Relaxed point defects in Sc6FePd2 (P-62m)

Each is one defect in a periodic cell, named by the atoms that it adds and removes. Nearby atoms may have rearranged, and its site needn't be the most stable one. Unless it was free, the lattice is the bulk crystal's, which may come from another functional.

One interstitial H atom (Fe2HPd4Sc12, net moment 1.7 μB), relaxed in r2SCAN with the lattice free:
19
Lattice="3.4832 -6.6782 0.0001 7.111 0.0877 0 0 0.0001 7.5443" pbc="T T T"
Sc 2.065 -3.766 0.058
Sc 5.63 -2.548 0.058
Sc 2.88 -0.327 0.058
Fe 0.126 -0.235 0.058
Pd 7.061 -4.522 1.569
Sc 4.434 -5.026 1.757
Sc 5.37 0.062 1.89
Pd 3.572 -2.212 2.24
Sc 0.913 -1.686 2.178
Fe 3.561 -6.405 3.83
Sc 6.409 -6.445 3.83
Sc 9.07 -4.07 3.83
Sc 5.674 -2.902 3.83
H 7.653 -2.657 3.83
Pd 3.572 -2.212 5.421
Sc 0.913 -1.686 5.483
Sc 5.37 0.062 5.77
Sc 4.434 -5.026 5.903
Pd 7.061 -4.522 6.091
